Relaxed structures: P-43m Cu3VSe4(110) on Ia-3 Dy2O3(110)

2 cells of Cu3VSe4(110) on 1 of Dy2O3(110), with [1-1-1] along [1-1-1]; the film is strained by −4.7% and −4.7% in the plane and +4.0% along its normal. The learned potential PET-MAD placed the film on the substrate, for up to three pairs of terminations. DFT then relaxed up to 6 Å on each side of the interface, with the rest of the substrate held and the rest of the film rigid, and the same atoms of each slab alone.

The interface (36 Cu, 40 Dy, 60 O, 48 Se and 12 V atoms), relaxed in r2SCAN+rVV10:
196
Lattice="9.1537 0 0 -3.0512 8.6302 0 0 0 57.6" pbc="T T F"
O 0.855 4.252 7.211
O 3.824 2.335 7.272
Dy 4.31 0.214 7.397
O 6.643 5.915 7.429
O 2.444 6.97 7.469
Dy 1.538 2.22 7.577
Dy 4.603 6.518 7.607
O 2.265 0.017 7.82
O -0.663 1.954 7.78
Dy -1.241 4.162 7.755
Dy 1.72 5.336 8.922
O 5.243 0.812 9.221
O 4.033 5.219 9.199
Dy -1.712 7.254 9.236
O 5.244 7.819 9.16
Dy 4.401 2.991 9.312
O 2.08 3.1 9.497
O 6.592 3.377 9.457
O -0.466 5.39 9.457
Dy 7.465 1.255 9.562
O 2.052 6.427 10.948
O -0.734 8.53 10.872
Dy 4.372 6.618 10.992
O -0.462 2.306 11.137
Dy 4.572 0 11.224
Dy -1.512 4.323 11.212
O 6.577 6.33 11.275
Dy 1.731 2.022 11.44
O 4.048 2.21 11.44
O 6.841 0.073 11.535
Dy -1.329 7.412 12.837
O 6.577 3.229 12.912
O 4.048 5.572 12.923
O -0.475 5.248 13.001
Dy 7.825 1.357 13.077
Dy 1.722 5.672 13.077
O 0.852 0.805 13.242
O 2.054 3.459 13.154
O 0.852 7.831 13.232
Dy 4.38 3.375 13.318
O 3.904 8.624 14.626
Dy 7.432 4.454 14.705
O -2.324 6.708 14.715
O 3.779 1.839 14.857
Dy 1.526 2.158 14.946
Dy 4.577 6.473 14.946
O -0.727 2.476 15.034
O 2.324 6.237 15.177
Dy 1.722 8.491 15.187
O 5.25 4.321 15.266
Dy 7.825 0.94 16.574
O 2.199 3.51 16.649
O 0.997 0.856 16.738
O -0.852 5.114 16.66
Dy 4.38 2.958 16.814
Dy -1.722 7.273 16.814
O 0.475 7.698 16.891
O 5.628 1.086 16.98
O 5.106 7.374 16.969
Dy 1.329 5.533 17.055
Dy 1.329 2.297 18.442
O 5.375 4.233 18.363
O 8.157 2.112 18.452
O 2.577 6.612 18.594
Dy 4.577 0 18.683
Dy -1.526 4.315 18.683
O 3.526 2.018 18.771
Dy 4.774 6.334 18.924
O -2.054 6.518 18.914
O 0.727 4.397 19.003
Dy 4.786 3.105 20.314
O 0.998 1.234 20.392
O 0.45 7.536 20.375
O 5.619 0.933 20.48
Dy 7.811 1.359 20.54
Dy 1.731 5.671 20.537
O 5.096 7.774 20.626
O 6.974 3.538 20.697
O 3.913 5.129 20.721
Dy -1.748 7.685 20.773
O 0.922 4.275 22.106
Dy 4.355 0.128 22.181
O 3.739 2.406 22.157
Dy 1.507 2.135 22.413
O 6.79 6.205 22.371
Dy 4.533 6.471 22.466
O 2.305 6.787 22.476
O 8.419 1.889 22.639
Dy -1.33 4.207 22.691
O -0.886 8.611 22.808
O 5.221 0.879 24.019
Dy 1.705 5.231 23.977
O 6.487 3.305 24.067
O 5.245 7.856 24.149
Dy 4.378 2.965 24.209
O 3.984 5.189 24.221
Dy -1.752 7.238 24.196
O -0.419 5.601 24.251
Dy 7.265 1.208 24.363
O 2.113 2.99 24.388
Cu 4.127 6.813 25.593
Se 1.863 7.323 26.087
Se -0.613 2.918 26.215
Cu 1.704 2.997 26.197
Se 5.35 7.797 27.618
Se 5.435 1.708 27.888
V 3.037 8.119 27.891
Cu 7.811 1.485 27.951
Cu 1.504 5.998 28.014
Se 2.506 3.84 28.148
Se -0.828 5.883 28.084
V 0.108 3.783 28.167
Se 2.392 7.095 29.907
Cu 4.752 7.122 29.903
Cu 4.767 0.719 29.958
Se -0.697 2.567 29.994
Se 2.409 0.519 30.102
Cu 1.647 2.724 30.074
Cu -1.412 4.827 30.106
Se 5.403 4.863 30.114
Se 2.314 3.816 32.05
Se 5.365 8.131 32.05
V 3.14 1.615 32.052
Se 5.489 1.598 32.051
Cu 4.658 3.795 32.053
Se -0.613 5.913 32.051
V 6.191 5.931 32.052
Cu -1.444 8.11 32.053
Se 2.387 0.543 34.005
Se 5.438 4.858 34.005
Cu 4.732 0.621 34.086
Cu 1.683 2.781 34.095
Cu -1.371 4.936 34.086
Cu 4.734 7.096 34.095
Se -0.662 2.699 34.177
Se 2.389 7.015 34.177
Cu 7.709 1.637 36.132
Se 5.365 1.658 36.13
V 0.089 3.773 36.132
Se 2.438 3.756 36.131
Se -0.738 5.973 36.13
Cu 1.607 5.952 36.132
V 3.14 8.088 36.132
Se 5.489 8.071 36.131
Se -0.665 2.701 38.085
Se 2.387 7.016 38.085
Cu 4.734 0.624 38.174
Cu 1.68 2.778 38.165
Cu -1.368 4.939 38.174
Cu 4.732 7.093 38.165
Se 2.389 0.542 38.257
Se 5.441 4.857 38.257
V 3.14 1.615 40.211
Se 5.489 1.598 40.211
Se 2.314 3.816 40.209
Cu 4.658 3.795 40.212
Se -0.613 5.913 40.211
V 6.191 5.931 40.211
Cu -1.444 8.11 40.212
Se 5.365 8.131 40.209
Se 2.387 0.543 42.165
Cu 4.732 0.621 42.245
Cu -1.371 4.936 42.245
Se 5.438 4.858 42.165
Se -0.662 2.699 42.337
Cu 1.683 2.781 42.254
Se 2.389 7.015 42.337
Cu 4.734 7.096 42.254
Cu 7.709 1.637 44.292
Se 5.365 1.658 44.289
V 0.089 3.773 44.291
Se 2.438 3.756 44.29
Se -0.738 5.973 44.289
Cu 1.607 5.952 44.292
V 3.14 8.088 44.291
Se 5.489 8.071 44.29
Se -0.665 2.704 46.235
Se 2.386 7.02 46.235
Cu 4.692 0.62 46.315
Cu -1.41 4.935 46.315
Cu 1.696 2.834 46.355
Cu 4.747 7.149 46.355
Se 2.343 0.559 46.473
Se 5.394 4.875 46.473
Se 5.555 1.603 48.3
Se -0.547 5.918 48.3
V 3.131 1.661 48.384
Se 2.297 3.781 48.446
V 6.183 5.976 48.384
Se 5.348 8.097 48.446
Cu 4.667 3.811 48.476
Cu -1.436 8.126 48.476
Cu 4.61 0.222 49.866
Cu -1.492 4.537 49.866
Se 2.427 0.622 50.385
Se 5.479 4.937 50.385

The strained slab of P-43m Cu3VSe4(110) alone (36 Cu, 48 Se and 12 V atoms), relaxed in r2SCAN+rVV10:
96
Lattice="9.1537 0 0 -3.0512 8.6302 0 0 0 38.4" pbc="T T F"
Se -0.67 2.776 6.998
Se 2.386 7.089 6.997
Cu 1.546 2.515 7.424
Cu 4.603 6.84 7.42
Se 5.319 1.614 8.934
Cu 7.683 1.644 8.905
Se -0.781 5.932 8.934
Cu 1.583 5.957 8.903
V 0.044 3.801 9.004
V 3.097 8.115 9.004
Se 2.464 3.753 9.104
Se 5.516 8.072 9.106
Se -0.764 2.698 10.915
Se 2.288 7.011 10.915
Cu 4.703 0.656 11.018
Cu -1.399 4.974 11.017
Se 2.345 0.542 11.14
Cu 1.574 2.761 11.072
Se 5.397 4.858 11.139
Cu 4.626 7.077 11.072
V 3.102 1.618 13.082
Se 5.451 1.601 13.081
Se 2.275 3.819 13.08
Cu 4.62 3.797 13.083
Se -0.652 5.916 13.081
V 6.153 5.933 13.082
Cu -1.483 8.112 13.083
Se 5.326 8.134 13.08
Se 2.348 0.546 15.035
Se 5.399 4.861 15.035
Cu 4.693 0.623 15.116
Cu 1.645 2.784 15.125
Cu -1.409 4.939 15.116
Cu 4.696 7.099 15.125
Se -0.7 2.702 15.207
Se 2.351 7.017 15.207
Cu 7.671 1.64 17.162
Se 5.326 1.661 17.159
V 0.05 3.776 17.162
Se 2.4 3.758 17.161
Se -0.776 5.976 17.159
Cu 1.568 5.955 17.162
V 3.102 8.091 17.162
Se 5.451 8.073 17.161
Se -0.703 2.704 19.115
Se 2.348 7.019 19.115
Cu 4.696 0.626 19.204
Cu 1.642 2.781 19.195
Cu -1.406 4.941 19.204
Cu 4.693 7.096 19.195
Se 2.351 0.544 19.287
Se 5.402 4.86 19.287
V 3.102 1.618 21.241
Se 5.451 1.601 21.241
Se 2.275 3.819 21.239
Cu 4.62 3.797 21.242
Se -0.652 5.916 21.241
V 6.153 5.933 21.241
Cu -1.483 8.112 21.242
Se 5.326 8.134 21.239
Se 2.348 0.546 23.195
Se 5.399 4.861 23.195
Cu 4.693 0.623 23.275
Cu 1.645 2.784 23.284
Cu -1.409 4.939 23.275
Cu 4.696 7.099 23.284
Se -0.7 2.702 23.367
Se 2.351 7.017 23.367
Cu 7.671 1.64 25.322
Se 5.326 1.661 25.319
V 0.05 3.776 25.321
Se 2.4 3.758 25.32
Se -0.776 5.976 25.319
Cu 1.568 5.955 25.322
V 3.102 8.091 25.321
Se 5.451 8.073 25.32
Cu 4.654 0.623 27.345
Se -0.703 2.707 27.265
Cu -1.448 4.938 27.345
Se 2.348 7.022 27.265
Cu 1.657 2.837 27.386
Cu 4.708 7.152 27.386
Se 2.304 0.562 27.503
Se 5.355 4.877 27.503
Se 5.517 1.606 29.33
Se -0.586 5.921 29.33
V 3.093 1.663 29.414
V 6.144 5.978 29.414
Se 2.258 3.784 29.476
Cu 4.628 3.814 29.506
Cu -1.474 8.129 29.506
Se 5.31 8.099 29.476
Cu 4.572 0.224 30.896
Cu -1.531 4.539 30.896
Se 2.389 0.624 31.415
Se 5.44 4.939 31.415

The interface (36 Cu, 40 Dy, 60 O, 48 Se and 12 V atoms), relaxed in r2SCAN+rVV10:
196
Lattice="9.1537 0 0 -3.0512 8.6302 0 0 0 57.6" pbc="T T F"
O 5.145 0.819 7.277
Dy 1.732 5.115 7.32
O 5.414 7.994 7.287
O 3.921 5.131 7.359
Dy 4.372 2.923 7.522
O -0.434 5.513 7.485
Dy -1.75 7.255 7.538
O 2.042 3.065 7.609
Dy 7.298 1.181 7.698
O 6.482 3.267 7.673
Dy 4.388 6.594 8.902
O -0.758 8.537 8.907
O 2.034 6.392 9.033
O -0.49 2.267 9.191
Dy -1.495 4.277 9.157
Dy 1.499 8.612 9.223
O 6.594 6.322 9.31
Dy 1.683 2.012 9.509
O 4.015 2.174 9.548
O 6.784 0.093 9.558
O 4.064 5.603 10.949
Dy -1.329 7.393 10.924
O 6.587 3.245 10.972
Dy 7.806 1.363 11.135
O -0.474 5.253 11.055
O 2.048 3.466 11.22
Dy 1.725 5.671 11.151
O 0.847 0.788 11.311
O 0.833 7.826 11.294
Dy 4.392 3.39 11.373
O 3.904 8.624 12.686
Dy 7.432 4.454 12.765
O -2.324 6.708 12.774
O 3.779 1.839 12.917
Dy 1.526 2.158 13.005
Dy 4.577 6.473 13.005
O -0.727 2.476 13.094
O 2.324 6.237 13.237
Dy 1.722 8.491 13.246
O 5.25 4.321 13.325
Dy 7.825 0.94 14.633
O 2.199 3.51 14.709
O -0.852 5.114 14.719
O 0.997 0.856 14.797
Dy 4.38 2.958 14.874
Dy -1.722 7.273 14.874
O 5.628 1.086 15.039
O 5.106 7.374 15.029
O 0.475 7.698 14.951
Dy 1.329 5.533 15.115
O 5.375 4.233 16.423
O 8.157 2.112 16.511
Dy 1.329 2.297 16.502
Dy 4.577 0 16.742
Dy -1.526 4.315 16.742
O 2.577 6.612 16.654
O 3.526 2.018 16.831
Dy 4.774 6.334 16.983
O -2.054 6.518 16.974
O 0.727 4.397 17.062
Dy 4.774 3.097 18.37
O 0.475 7.545 18.446
O 5.628 0.932 18.534
O 0.997 1.256 18.456
Dy 7.825 1.357 18.611
Dy 1.722 5.672 18.611
O 5.106 7.774 18.688
O 6.955 3.516 18.765
O 3.904 5.12 18.776
Dy -1.722 7.691 18.852
Dy 4.354 0.15 20.232
O 3.77 2.411 20.245
O 0.85 4.327 20.174
O 6.834 6.15 20.413
Dy 1.531 2.145 20.472
Dy 4.581 6.474 20.472
O 2.322 6.809 20.56
O 8.428 1.929 20.687
Dy -1.318 4.176 20.702
O -0.874 8.621 20.797
Dy 1.735 5.281 22.11
O 5.226 0.853 22.163
O 5.235 7.814 22.221
O 3.996 5.222 22.267
Dy 4.383 3.031 22.366
Dy -1.727 7.226 22.445
O 2.035 3.06 22.485
O 6.632 3.379 22.457
Dy 7.434 1.227 22.571
O -0.451 5.339 22.569
O -0.717 8.596 23.822
O 2.038 6.585 23.915
Dy 4.384 6.714 23.938
O 6.403 5.946 24.04
Dy 4.566 0.174 24.125
O -0.437 2.244 24.076
Dy -1.451 4.28 24.133
Dy 1.777 1.955 24.33
O 6.735 0.165 24.423
O 3.963 2.257 24.355
Cu 7.944 1.096 25.677
Cu 1.786 6.389 25.759
Se 1.288 4.178 26.127
Se 6.043 7.752 26.312
Se 7.662 2.534 27.604
Se 4.721 4.687 27.724
Cu 4.384 7.008 27.833
Se 2.026 7.448 27.813
V 2.484 5.098 27.943
V -0.203 0.603 28.033
Cu 0.775 3.037 28.131
Se 2.056 1.026 28.192
Cu 1.22 6.444 29.878
Se 4.978 8.184 29.918
Cu 7.291 1.812 29.951
Cu 4.148 4.091 29.968
Se 1.775 4.16 29.962
Se -1.122 6.202 30.038
Cu -1.83 8.431 30.042
Se 4.951 1.874 30.062
Se 1.882 0.849 31.992
Cu 4.23 0.797 31.994
Se 8.083 2.909 31.991
V 5.733 2.954 31.993
Cu 7.281 5.112 31.994
Se 4.933 5.164 31.992
Se 1.98 7.224 31.991
V -0.37 7.269 31.993
Se 4.973 1.887 33.946
Se -1.129 6.202 33.946
Cu 7.318 1.97 34.035
Cu 4.264 4.123 34.026
Cu 1.215 6.285 34.035
Cu -1.838 8.439 34.026
Se 1.92 4.046 34.118
Se 4.971 8.361 34.118
Se 1.98 0.751 36.07
V 8.784 0.797 36.072
Cu 1.179 2.954 36.073
Se 7.984 3.006 36.072
V 2.682 5.112 36.072
Se 5.032 5.066 36.07
Se 1.882 7.321 36.072
Cu 4.23 7.269 36.073
Se 1.922 4.044 38.026
Se 4.973 8.36 38.026
Cu 7.316 1.966 38.106
Cu 4.266 4.127 38.115
Cu 1.213 6.281 38.106
Cu -1.836 8.442 38.115
Se 4.971 1.889 38.198
Se -1.132 6.204 38.198
Se 1.882 0.849 40.151
Cu 4.23 0.797 40.153
Se 8.083 2.909 40.15
V 5.733 2.954 40.152
Cu 7.281 5.112 40.153
Se 4.933 5.164 40.151
Se 1.98 7.224 40.15
V -0.37 7.269 40.152
Se 4.973 1.887 42.106
Se -1.129 6.202 42.106
Cu 7.318 1.97 42.195
Cu 4.264 4.123 42.186
Cu 1.215 6.285 42.195
Cu -1.838 8.439 42.186
Se 1.92 4.046 42.278
Se 4.971 8.361 42.278
Se 1.98 0.751 44.23
V 8.784 0.797 44.232
Cu 1.179 2.954 44.233
Se 7.984 3.006 44.231
V 2.682 5.112 44.232
Se 5.032 5.066 44.23
Se 1.882 7.321 44.231
Cu 4.23 7.269 44.233
Se 1.925 4.045 46.175
Se 4.977 8.36 46.175
Cu 7.363 1.999 46.296
Cu 4.277 4.086 46.256
Cu 1.261 6.314 46.296
Cu -1.825 8.402 46.256
Se 5.003 1.851 46.414
Se -1.099 6.166 46.414
Se 1.865 0.912 48.241
Se 4.916 5.227 48.241
V 5.778 2.962 48.325
V -0.324 7.277 48.325
Cu 4.243 0.811 48.416
Se 8.056 2.882 48.387
Cu 7.294 5.126 48.416
Se 1.953 7.197 48.387
Cu 3.929 3.876 49.807
Cu -2.174 8.191 49.807
Se 5.033 1.951 50.326
Se -1.069 6.266 50.326
